Relaxed surfaces of YOSnGeSi6 (R-3m)

Miller indices refer to the conventional cell with roughly a = 3.9 Å, c = 93.9 Å. A slab's termination, or an adsorbate's site, needn't be the most stable one. Unless it was free, the lattice is the bulk crystal's, which may come from another functional.

A (0001) slab (2 Ge, 2 O, 12 Si, 2 Sn and 2 Y atoms), relaxed in r2SCAN with the first 13 atoms held:
20
Lattice="3.9134 0 0 -1.9567 3.3891 0 0 0 43.9724" pbc="T T F"
Si 0 2.259 11.98
Si 0 2.259 14.341
Si 0 0 15.101
Si 0 0 17.46
Si 1.957 1.13 18.218
Si 1.957 1.13 20.577
Si 0 2.259 21.336
Si 0 2.259 23.695
Si 0 0 24.455
Si 0 0 26.816
Si 1.957 1.13 27.566
Ge 1.957 1.13 29.949
Sn 0 2.259 31.146
Sn 0 0 7.22
Ge 1.957 1.13 8.83
Si 1.957 1.13 11.213
Y 1.957 1.13 33.539
O 0 0 34.066
O 1.957 1.13 35.827
Y 0 0 36.25

A (0001) slab (2 Ge, 2 O, 12 Si, 2 Sn and 2 Y atoms), relaxed in r2SCAN with the first 12 atoms held:
20
Lattice="3.9134 0 0 -1.9567 3.3891 0 0 0 43.9976" pbc="T T F"
Si 0 2.259 13.88
Si 0 0 14.639
Si 0 0 16.998
Si 1.957 1.13 17.756
Si 1.957 1.13 20.116
Si 0 2.259 20.876
Si 0 2.259 23.237
Si 0 0 23.987
Ge 0 0 26.37
Sn 1.957 1.13 27.566
Y 0 0 29.975
O 0 2.259 30.5
Si 0 0 7.802
Si 1.957 1.13 8.383
Si 1.957 1.13 10.765
Si 0 2.259 11.513
O 0 0 32.202
Y 0 2.259 32.765
Sn 1.957 1.13 35.145
Ge 0 2.259 36.578

A (01-15) slab (8 Ge, 8 O, 48 Si, 8 Sn and 8 Y atoms), relaxed in r2SCAN with the first 30 atoms held:
80
Lattice="3.9134 0 0 1.9567 31.5898 0 0 0 28.5455" pbc="T T F"
Si 1.957 3.819 11.869
Ge 3.913 22.843 11.882
Si 1.957 17.236 12.011
Sn 3.913 0.095 12.341
Si 1.957 19.559 12.433
Y 3.913 26.39 12.527
Si 3.913 13.965 12.565
O 3.913 28.596 12.928
Si 3.913 16.286 12.987
Si 1.957 10.695 13.119
Si 1.957 13.016 13.541
Si 3.913 7.426 13.673
O 1.957 26.705 13.732
Si 3.913 9.747 14.095
Y 1.957 28.912 14.133
Si 1.957 4.153 14.226
Sn 3.913 23.616 14.319
Si 1.957 6.476 14.649
Ge 3.913 0.868 14.778
Si 1.957 19.893 14.791
Si 3.913 3.213 15.204
Ge 1.957 22.237 15.217
Si 3.913 16.629 15.346
Sn 3.913 31.079 15.675
Si 3.913 18.953 15.768
Si 1.957 13.359 15.899
Y 1.957 25.784 15.861
Si 1.957 15.68 16.321
O 1.957 27.99 16.262
Si 3.913 10.089 16.454
Si 1.957 20.792 7.828
Sn 3.913 24.844 7.854
Si 1.957 7.03 8.111
Ge 1.957 23.153 8.138
Si 3.913 5.74 8.424
Sn 1.957 1.53 8.487
Ge 3.913 3.431 8.623
Si 1.957 14.436 9.053
Si 3.913 20.214 9.077
Si 3.913 17.911 9.309
Y 1.957 27.047 9.429
Si 1.957 16.703 9.667
O 1.957 29.131 9.887
Si 3.913 13.703 10.187
Si 1.957 7.883 10.333
Si 3.913 11.402 10.339
O 3.913 27.288 10.486
Sn 1.957 24.18 10.732
Si 1.957 10.222 10.769
Y 3.913 29.549 10.844
Si 3.913 4.701 10.866
Ge 1.957 1.483 11.191
Si 3.913 7.033 11.366
Si 3.913 20.47 11.444
Si 3.913 12.38 16.814
Si 1.957 6.843 16.962
O 3.913 26.073 17.024
Si 1.957 9.202 17.443
Y 3.913 28.37 17.434
Si 3.913 3.555 17.522
Sn 1.957 22.574 17.842
Si 3.913 5.938 17.944
Si 3.913 18.863 18.106
Ge 1.957 0.218 18.292
Si 1.957 17.503 18.332
Si 1.957 2.689 18.569
Si 1.957 15.318 19.02
Y 3.913 25.075 19.041
Si 3.913 12.212 19.162
Ge 3.913 21.116 19.287
Si 1.957 10.906 19.436
O 3.913 27.397 19.511
Sn 1.957 30.545 19.553
Si 1.957 8.638 19.899
Si 3.913 14.457 20.007
O 1.957 25.522 19.978
Si 3.913 7.348 20.053
Si 3.913 5.075 20.402
Y 1.957 27.631 20.401
Si 1.957 3.81 20.706

A (01-18) slab (8 Ge, 8 O, 48 Si, 8 Sn and 8 Y atoms), relaxed in r2SCAN:
80
Lattice="3.9134 0 0 0 32.368 0 0 0 28.1209" pbc="T T F"
Si 0 12.048 7.704
Si 1.957 7.359 8.249
Sn 0 30.822 8.194
Ge 1.957 0.182 8.311
Si 1.957 13.3 8.257
Si 0 6.079 8.442
Si 0 3.805 8.646
Y 1.957 25.116 8.659
Si 1.957 2.485 8.809
Sn 1.957 22.138 9.206
O 1.957 27.142 9.349
O 0 25.226 9.584
Si 0 18.303 9.722
Si 0 11.723 10.116
Si 1.957 14.892 10.053
Ge 0 20.656 10.138
Y 0 27.476 10.294
Si 1.957 8.244 10.474
Si 1.957 17.239 10.5
Si 0 5.028 10.827
Si 1.957 10.586 10.917
Ge 0 30.942 10.929
Si 0 13.928 10.995
Si 1.957 1.881 11.14
Si 0 7.326 11.482
Y 0 24.04 11.554
Si 1.957 4.139 11.798
Si 0 0.77 11.877
Sn 1.957 29.53 11.975
O 0 26.244 12.218
Sn 0 21.052 12.8
O 1.957 24.266 12.764
Si 1.957 17.275 12.902
Si 1.957 10.718 13.305
Si 0 14.058 13.3
Y 1.957 26.446 13.39
Ge 1.957 19.547 13.592
Si 0 7.459 13.857
Si 0 16.331 13.868
Si 1.957 12.961 14.006
Si 1.957 4.267 14.115
Si 0 0.896 14.253
Si 0 9.768 14.264
Ge 1.957 30.048 14.529
Y 1.957 23.149 14.731
Si 0 3.169 14.82
Si 1.957 6.509 14.816
Si 1.957 32.32 15.219
Sn 0 28.543 15.321
O 1.957 25.33 15.357
O 0 23.351 15.903
Sn 1.957 20.065 16.146
Si 0 16.457 16.244
Si 1.957 13.088 16.323
Si 0 9.902 16.639
Y 0 25.555 16.567
Si 1.957 15.346 16.981
Si 0 3.299 17.126
Si 1.957 6.641 17.204
Ge 0 18.653 17.192
Si 0 12.199 17.294
Si 1.957 8.983 17.647
Si 1.957 32.356 17.621
Y 0 22.119 17.827
Si 0 5.504 18.005
Ge 0 28.939 17.983
Si 1.957 2.335 18.068
Si 0 31.292 18.399
O 0 24.369 18.537
O 1.957 22.453 18.772
Sn 1.957 27.457 18.915
Si 1.957 14.742 19.312
Si 0 13.422 19.475
Y 1.957 24.479 19.462
Si 0 11.148 19.679
Ge 1.957 17.045 19.81
Si 1.957 3.927 19.863
Si 1.957 9.868 19.872
Sn 0 18.773 19.927
Si 0 5.179 20.417

A (0 1 -1 11) slab (8 Ge, 8 O, 48 Si, 8 Sn and 8 Y atoms), relaxed in r2SCAN:
80
Lattice="3.9134 0 0 1.9567 33.4729 0 0 0 26.8175" pbc="T T F"
Si 1.957 0.656 7.761
Si 1.957 6.871 7.849
Si 3.913 16.76 8.089
Sn 1.957 20.49 8.066
Y 1.957 23.49 8.13
Sn 3.913 28.918 8.335
Si 1.957 33.025 8.288
Si 3.913 5.886 8.493
Si 3.913 10.091 8.524
Si 1.957 15.68 8.509
Ge 1.957 30.756 8.844
Ge 3.913 18.995 8.91
Si 1.957 8.907 8.99
O 3.913 23.383 9.039
O 1.957 25.309 9.213
Si 1.957 2.447 9.262
Si 3.913 3.759 9.349
Si 3.913 12.215 9.439
Si 1.957 13.534 9.384
Y 3.913 25.448 10.203
Y 3.913 21.816 10.756
Ge 3.913 28.44 11.03
Si 1.957 31.669 11.156
Si 1.957 8.295 11.322
Si 1.957 1.65 11.471
Si 1.957 14.57 11.537
Sn 3.913 18.592 11.548
Si 3.913 4.708 11.563
Si 3.913 11.535 11.721
O 3.913 23.834 11.831
Si 3.913 7.066 11.905
Si 3.913 0.439 12.007
Ge 1.957 16.921 11.999
O 1.957 21.8 12.017
Si 3.913 30.614 11.96
Sn 1.957 27.101 12.214
Si 1.957 10.405 12.417
Si 1.957 3.749 12.54
Si 3.913 13.72 12.545
Y 1.957 23.86 13.001
Y 1.957 20.438 13.817
Si 3.913 7.076 14.277
Si 3.913 30.578 14.273
Si 3.913 0.42 14.4
Sn 1.957 17.197 14.603
Si 1.957 10.386 14.811
O 1.957 22.498 14.801
Ge 1.957 27.377 14.818
Si 1.957 3.759 14.913
Si 3.913 13.684 14.857
O 3.913 20.464 14.987
Si 3.913 32.763 15.096
Si 1.957 6.117 15.255
Si 3.913 9.175 15.347
Sn 3.913 25.705 15.27
Si 1.957 29.728 15.28
Si 3.913 2.53 15.496
Si 1.957 12.629 15.661
Ge 3.913 15.858 15.788
Y 3.913 22.482 16.062
Y 3.913 18.85 16.615
Si 1.957 30.764 17.434
Si 3.913 32.083 17.379
Si 1.957 7.066 17.469
Si 3.913 8.378 17.556
O 1.957 18.989 17.604
Si 3.913 1.918 17.828
O 3.913 20.915 17.778
Ge 3.913 25.303 17.908
Ge 1.957 13.542 17.974
Si 1.957 0.734 18.293
Si 1.957 4.939 18.325
Si 1.957 28.618 18.309
Si 1.957 11.273 18.53
Sn 3.913 15.38 18.483
Y 1.957 20.807 18.687
Si 3.913 27.538 18.728
Sn 1.957 23.807 18.751
Si 3.913 3.954 18.968
Si 3.913 10.168 19.057

A (0001) slab (8 Ge, 8 O, 48 Si, 8 Sn and 8 Y atoms), relaxed in r2SCAN with the first 52 atoms held:
80
Lattice="6.7783 0 0 0 7.8269 0 0 0 43.9724" pbc="T T F"
Si 4.519 0 11.98
Si 1.13 1.957 11.98
Si 4.519 3.913 11.98
Si 1.13 5.87 11.98
Si 4.519 0 14.341
Si 1.13 1.957 14.341
Si 4.519 3.913 14.341
Si 1.13 5.87 14.341
Si 0 0 15.101
Si 3.389 1.957 15.101
Si 0 3.913 15.101
Si 3.389 5.87 15.101
Si 0 0 17.46
Si 3.389 1.957 17.46
Si 0 3.913 17.46
Si 3.389 5.87 17.46
Si 2.259 0 18.218
Si 5.649 1.957 18.218
Si 2.259 3.913 18.218
Si 5.649 5.87 18.218
Si 2.259 0 20.577
Si 5.649 1.957 20.577
Si 2.259 3.913 20.577
Si 5.649 5.87 20.577
Si 4.519 0 21.336
Si 1.13 1.957 21.336
Si 4.519 3.913 21.336
Si 1.13 5.87 21.336
Si 4.519 0 23.695
Si 1.13 1.957 23.695
Si 4.519 3.913 23.695
Si 1.13 5.87 23.695
Si 0 0 24.455
Si 3.389 1.957 24.455
Si 0 3.913 24.455
Si 3.389 5.87 24.455
Si 0 0 26.816
Si 3.389 1.957 26.816
Si 0 3.913 26.816
Si 3.389 5.87 26.816
Si 2.259 0 27.566
Si 5.649 1.957 27.566
Si 2.259 3.913 27.566
Si 5.649 5.87 27.566
Ge 2.259 0 29.949
Ge 5.649 1.957 29.949
Ge 2.259 3.913 29.949
Ge 5.649 5.87 29.949
Sn 4.519 0 31.146
Sn 1.13 1.957 31.146
Sn 4.519 3.913 31.146
Sn 1.13 5.87 31.146
Sn 5.384 4.124 6.941
Sn 1.995 5.66 6.941
Sn 3.44 2.082 7.75
Sn 0.051 7.702 7.75
Ge 6.278 2.293 8.864
Ge 1.627 3.691 8.886
Ge 5.016 6.092 8.886
Ge 2.888 7.491 8.864
Si 5.674 1.968 11.21
Si 2.231 3.914 11.217
Si 5.62 5.869 11.217
Si 2.285 7.816 11.21
Y 2.209 3.892 33.546
Y 5.598 5.892 33.546
Y 5.7 1.96 33.566
Y 2.311 7.823 33.566
O 0.079 0.002 34.027
O 3.468 1.955 34.027
O 6.705 3.96 34.07
O 3.316 5.823 34.07
O 2.09 3.685 35.819
O 5.479 6.099 35.819
O 2.38 0.121 35.882
O 5.77 1.836 35.882
Y 3.55 2.093 36.201
Y 6.649 4.087 36.25
Y 3.26 5.697 36.25
Y 0.161 7.691 36.201
